Relaxed point defects in Cd4SSeTe2 (R3m)

Each is one defect in a periodic cell, named by the atoms that it adds and removes. Nearby atoms may have rearranged, and its site needn't be the most stable one. Unless it was free, the lattice is the bulk crystal's, which may come from another functional.

One interstitial Cd atom (Cd65S16Se16Te32, charge +2), relaxed in r2SCAN+rVV10:
129
Lattice="-17.657 0 0 -8.8285 -15.2914 0 -8.8285 5.0971 14.4407" pbc="T T T"
Cd -17.634 -15.255 0.028
Cd -13.262 -15.258 0.026
Cd -24.277 -11.491 0.042
Cd -19.858 -11.463 0.02
Cd -15.448 -11.454 0.023
Cd -11.04 -11.464 0.02
Cd -17.646 -7.65 0.023
Cd -22.034 -7.643 0.023
Cd -13.252 -7.649 0.022
Cd -8.865 -7.643 0.023
Cd -19.847 -3.857 0.025
Cd -11.052 -3.855 0.025
Cd -15.45 -3.825 0.02
Cd -6.621 -3.82 0.032
Cd -17.632 0.015 0.047
Cd -13.262 0.015 0.045
S -19.858 -11.47 2.547
S -15.448 -11.473 2.548
S -11.04 -11.47 2.547
S -17.657 -7.651 2.547
S -13.242 -7.65 2.547
S -22.068 -7.643 2.544
S -8.831 -7.643 2.545
S -19.869 -3.835 2.547
S -15.45 -3.833 2.547
S -11.031 -3.833 2.546
S -6.622 -3.827 2.546
S -8.819 -0.003 2.549
S -4.421 -0.005 2.547
S -24.277 -11.476 2.577
S -17.651 -0.002 2.583
S -13.246 -0.001 2.581
Cd -24.276 -14.016 3.088
Cd -19.843 -14.009 3.159
Cd -15.447 -14.008 3.187
Cd -11.054 -14.01 3.159
Cd -22.052 -10.183 3.157
Cd -17.647 -10.191 3.176
Cd -13.25 -10.191 3.176
Cd -8.845 -10.183 3.157
Cd -19.856 -6.379 3.185
Cd -15.449 -6.383 3.174
Cd -11.043 -6.377 3.183
Cd -6.621 -6.37 3.173
Cd -17.659 -2.572 3.156
Cd -13.241 -2.57 3.157
Cd -8.826 -2.55 3.175
Cd -4.416 -2.552 3.174
Se -17.645 -10.191 5.828
Se -13.25 -10.19 5.827
Se -26.489 -10.147 5.814
Se -22.064 -10.147 5.814
Se -24.278 -6.358 5.819
Se -19.867 -6.372 5.835
Se -15.449 -6.384 5.825
Se -11.031 -6.368 5.833
Se -22.084 -2.558 5.82
Se -17.696 -2.579 5.815
Se -13.208 -2.575 5.815
Se -8.817 -2.556 5.821
Se -19.904 1.255 5.816
Se -10.991 1.255 5.816
Se -6.618 1.269 5.838
Se -15.448 1.276 5.86
Cd -15.454 -1.437 6.543
Cd -26.63 -12.655 6.55
Cd -21.921 -12.655 6.55
Cd -17.625 -12.72 6.629
Cd -13.268 -12.719 6.63
Cd -24.276 -8.883 6.624
Cd -19.827 -8.906 6.63
Cd -15.447 -8.919 6.648
Cd -11.068 -8.904 6.625
Cd -22.072 -5.095 6.639
Cd -17.651 -5.133 6.626
Cd -13.248 -5.129 6.623
Cd -8.825 -5.094 6.638
Cd -19.896 -1.29 6.623
Cd -11.006 -1.291 6.624
Cd -6.621 -1.276 6.639
Cd -15.446 1.267 8.562
Te -28.669 -8.893 9.446
Te -24.279 -8.881 9.433
Te -26.48 -5.09 9.449
Te -22.076 -5.1 9.448
Te -17.69 -5.1 9.447
Te -13.208 -5.098 9.445
Te -24.277 -1.282 9.45
Te -19.9 -1.299 9.432
Te -11.006 -1.292 9.433
Te -8.809 2.516 9.45
Te -19.882 -8.903 9.45
Te -15.448 -8.923 9.467
Te -15.452 -1.404 9.472
Te -22.077 2.52 9.45
Te -17.756 2.604 9.475
Te -13.141 2.613 9.474
Cd -15.444 -11.466 10.572
Cd -24.281 -11.362 10.601
Cd -17.654 -7.652 10.572
Cd -26.477 -7.613 10.577
Cd -22.076 -7.623 10.577
Cd -13.244 -7.649 10.572
Cd -24.275 -3.822 10.565
Cd -19.891 -3.834 10.575
Cd -11.011 -3.827 10.576
Cd -17.749 -0.055 10.599
Cd -22.091 -0.016 10.576
Cd -13.158 -0.047 10.597
Cd -8.81 -0.021 10.576
Cd -28.92 -11.329 10.696
Cd -19.624 -11.34 10.698
Cd -15.448 -4.092 10.686
Te -30.896 -7.645 13.366
Te -26.48 -7.632 13.358
Te -22.073 -7.634 13.358
Te -17.657 -7.645 13.367
Te -28.679 -3.826 13.357
Te -24.277 -3.823 13.352
Te -19.876 -3.827 13.357
Te -15.449 -3.817 13.429
Te -26.476 -0.01 13.358
Te -22.079 -0.008 13.358
Te -17.65 0.002 13.365
Te -13.249 0.003 13.364
Te -24.276 3.822 13.367
Te -19.855 3.82 13.437
Te -15.448 3.817 13.366
Te -11.038 3.819 13.439

Te in place of one Cd atom (Cd63S16Se16Te33, charge +2), relaxed in r2SCAN+rVV10:
128
Lattice="-17.657 0 0 -8.8285 -15.2914 0 -8.8285 5.0971 14.4407" pbc="T T T"
Cd -22.094 -15.27 0.01
Cd -17.648 -15.259 0.04
Cd -13.23 -15.277 0.01
Cd -24.281 -11.476 0.003
Cd -19.867 -11.47 0.024
Cd -15.45 -11.467 0.025
Cd -11.043 -11.479 0.01
Cd -22.047 -7.663 0.036
Cd -13.275 -7.659 0.041
Cd -17.661 -7.642 0.024
Cd -19.852 -3.821 0.01
Cd -15.477 -3.813 0.016
Cd -8.833 -7.692 0.078
Cd -11.117 -3.778 0.104
Cd -6.54 -3.778 0.093
S -24.283 -11.466 2.531
S -19.865 -11.476 2.546
S -15.452 -11.474 2.548
S -11.039 -11.469 2.538
S -17.661 -7.651 2.547
S -19.872 -3.832 2.536
S -15.455 -3.826 2.542
S -17.661 -0.002 2.529
S -13.243 -0.006 2.537
S -4.42 -0.009 2.537
S -22.074 -7.653 2.554
S -8.833 -7.653 2.59
S -13.248 -7.649 2.559
S -11.045 -3.826 2.608
S -6.61 -3.826 2.598
S -8.827 -0.009 2.557
Cd -24.276 -14.012 3.121
Cd -11.045 -14.018 3.129
Cd -17.667 -2.553 3.131
Cd -19.862 -14.015 3.171
Cd -15.451 -14.013 3.177
Cd -22.066 -10.201 3.171
Cd -17.659 -10.197 3.176
Cd -13.252 -10.197 3.175
Cd -8.832 -10.205 3.176
Cd -19.863 -6.379 3.176
Cd -15.461 -6.375 3.177
Cd -11.05 -6.381 3.21
Cd -6.612 -6.381 3.203
Cd -13.259 -2.544 3.181
Cd -8.825 -2.543 3.202
Cd -4.4 -2.543 3.189
Se -26.49 -10.186 5.839
Se -22.065 -10.194 5.82
Se -17.659 -10.199 5.824
Se -13.254 -10.189 5.825
Se -19.871 -6.382 5.826
Se -15.454 -6.38 5.826
Se -22.088 -2.562 5.845
Se -17.669 -2.573 5.799
Se -13.233 -2.56 5.838
Se -8.828 -2.56 5.849
Se -19.894 1.28 5.799
Se -15.426 1.289 5.792
Se -11.023 1.267 5.82
Se -6.629 1.27 5.827
Se -24.282 -6.383 5.851
Se -11.043 -6.379 5.857
Cd -26.491 -12.756 6.431
Cd -15.46 -1.271 6.425
Cd -19.87 -1.275 6.476
Cd -22.031 -12.726 6.604
Cd -17.656 -12.734 6.633
Cd -13.276 -12.723 6.605
Cd -24.26 -8.927 6.633
Cd -19.855 -8.926 6.632
Cd -15.465 -8.924 6.633
Cd -11.059 -8.924 6.64
Cd -22.07 -5.119 6.637
Cd -17.662 -5.128 6.605
Cd -13.257 -5.115 6.637
Cd -8.832 -5.105 6.65
Cd -11.024 -1.265 6.626
Cd -6.637 -1.262 6.635
Te -15.359 -1.331 9.331
Te -19.881 -8.929 9.449
Te -15.45 -8.909 9.449
Te -17.678 -5.105 9.431
Te -19.958 -1.304 9.378
Te -11.03 -1.31 9.447
Te -13.233 2.517 9.427
Te -8.831 2.534 9.449
Te -22.083 2.562 9.432
Te -17.663 2.618 9.369
Te -28.678 -8.941 9.461
Te -24.295 -8.945 9.455
Te -26.485 -5.115 9.463
Te -22.078 -5.082 9.459
Te -13.253 -5.079 9.458
Te -24.258 -1.291 9.455
Te -17.642 -0.008 10.48
Cd -24.174 -11.459 10.609
Cd -19.854 -11.47 10.556
Cd -28.791 -11.447 10.637
Cd -15.481 -11.448 10.558
Cd -17.672 -7.668 10.556
Cd -26.483 -7.649 10.58
Cd -22.075 -7.648 10.557
Cd -13.245 -7.647 10.554
Cd -19.856 -3.899 10.619
Cd -15.491 -3.91 10.61
Cd -24.299 -3.832 10.58
Cd -11.025 -3.849 10.579
Cd -13.155 0.025 10.606
Cd -8.825 -0.004 10.556
Cd -22.163 0.086 10.629
Te -30.898 -7.636 13.344
Te -22.079 -7.641 13.347
Te -17.663 -7.639 13.345
Te -26.489 -0.009 13.345
Te -24.279 3.821 13.347
Te -11.044 3.815 13.346
Te -26.486 -7.638 13.365
Te -28.686 -3.831 13.363
Te -24.29 -3.828 13.364
Te -19.873 -3.808 13.388
Te -15.453 -3.805 13.377
Te -22.075 -0.007 13.393
Te -13.246 -0.019 13.374
Te -19.857 3.83 13.399
Te -15.457 3.824 13.377
Te -17.66 0.038 13.559
Cd -17.665 -10.191 14.435

One Cd vacancy (Cd63S16Se16Te32, charge -2), relaxed in r2SCAN+rVV10:
127
Lattice="-17.657 0 0 -8.8285 -15.2914 0 -8.8285 5.0971 14.4407" pbc="T T T"
Cd -26.486 -15.285 0.01
S -24.28 -11.472 2.524
S -19.865 -11.474 2.523
S -15.449 -11.472 2.522
S -11.036 -11.47 2.522
S -22.077 -7.649 2.508
S -17.658 -7.648 2.522
S -13.24 -7.645 2.502
S -8.831 -7.646 2.492
S -19.864 -3.827 2.526
S -15.454 -3.824 2.527
S -11.036 -3.823 2.493
S -6.622 -3.827 2.494
S -17.658 -0.002 2.536
S -13.245 -0.001 2.524
S -8.828 -0.008 2.502
S -4.412 -0.001 2.527
Cd -11.026 -6.363 3.148
Cd -6.634 -6.367 3.148
Cd -8.828 -2.561 3.147
Cd -24.283 -14.017 3.214
Cd -19.863 -14.028 3.164
Cd -15.45 -14.027 3.163
Cd -11.031 -14.016 3.212
Cd -22.08 -10.192 3.167
Cd -17.657 -10.195 3.168
Cd -13.234 -10.187 3.163
Cd -8.829 -10.186 3.173
Cd -19.875 -6.369 3.165
Cd -15.441 -6.367 3.163
Cd -4.42 -2.552 3.172
Cd -17.66 -2.542 3.215
Cd -13.239 -2.55 3.172
Se -26.486 -10.22 5.826
Se -22.075 -10.204 5.818
Se -17.657 -10.196 5.82
Se -13.238 -10.198 5.814
Se -24.277 -6.376 5.806
Se -19.864 -6.369 5.816
Se -15.452 -6.367 5.814
Se -11.039 -6.372 5.805
Se -22.052 -2.539 5.824
Se -17.66 -2.523 5.847
Se -13.263 -2.538 5.824
Se -8.827 -2.549 5.805
Se -19.841 1.264 5.844
Se -15.473 1.26 5.846
Se -11.039 1.269 5.815
Se -6.615 1.272 5.814
Cd -22.103 -12.765 6.65
Cd -17.656 -12.753 6.632
Cd -13.209 -12.759 6.646
Cd -24.291 -8.924 6.634
Cd -19.874 -8.915 6.633
Cd -15.441 -8.913 6.632
Cd -11.022 -8.92 6.633
Cd -22.075 -5.083 6.633
Cd -17.658 -5.058 6.645
Cd -13.241 -5.082 6.634
Cd -8.828 -5.097 6.62
Cd -11.044 -1.285 6.631
Cd -6.61 -1.282 6.632
Cd -26.485 -12.73 6.84
Cd -19.876 -1.274 6.832
Cd -15.44 -1.277 6.832
Te -19.863 -8.925 9.45
Te -15.457 -8.919 9.449
Te -26.484 -5.105 9.442
Te -24.257 -1.262 9.45
Te -11.059 -1.272 9.449
Te -8.826 2.552 9.449
Te -28.693 -8.956 9.451
Te -24.274 -8.966 9.452
Te -22.044 -5.083 9.45
Te -17.664 -5.07 9.451
Te -13.277 -5.083 9.451
Te -22.052 2.545 9.453
Te -13.258 2.52 9.455
Te -19.549 -1.07 9.572
Te -15.777 -1.082 9.572
Te -17.653 2.147 9.582
Cd -28.533 -11.562 10.46
Cd -24.422 -11.573 10.464
Cd -19.892 -11.486 10.542
Cd -15.425 -11.477 10.543
Cd -26.481 -7.666 10.53
Cd -22.082 -7.639 10.538
Cd -17.662 -7.609 10.54
Cd -13.235 -7.64 10.538
Cd -24.269 -3.819 10.533
Cd -11.048 -3.829 10.533
Cd -19.865 -3.635 10.458
Cd -15.461 -3.646 10.467
Cd -21.934 -0.072 10.468
Cd -13.39 -0.101 10.472
Cd -8.833 -0.008 10.539
Te -17.659 0.009 12.985
Te -26.483 -7.66 13.339
Te -22.059 -7.65 13.344
Te -30.914 -7.648 13.344
Te -17.659 -7.646 13.345
Te -28.706 -3.819 13.341
Te -24.267 -3.814 13.341
Te -19.827 -3.796 13.301
Te -15.494 -3.798 13.308
Te -26.487 0.013 13.344
Te -22.038 0.03 13.31
Te -13.277 0.019 13.312
Te -24.282 3.829 13.347
Te -19.866 3.788 13.303
Te -15.443 3.779 13.308
Te -11.031 3.825 13.347
Cd -28.696 -6.375 14.427
Cd -24.274 -6.371 14.426
Cd -19.859 -6.321 14.426
Cd -15.459 -6.324 14.428
Cd -26.488 -2.542 14.426
Cd -22.026 -2.515 14.397
Cd -13.291 -2.525 14.403
Cd -17.664 -2.351 14.382
Cd -19.703 1.194 14.381
Cd -15.612 1.182 14.383
Cd -24.245 1.266 14.43
Cd -11.074 1.263 14.43
Cd -17.653 5.045 14.396
Cd -22.039 5.079 14.427
Cd -13.272 5.077 14.43
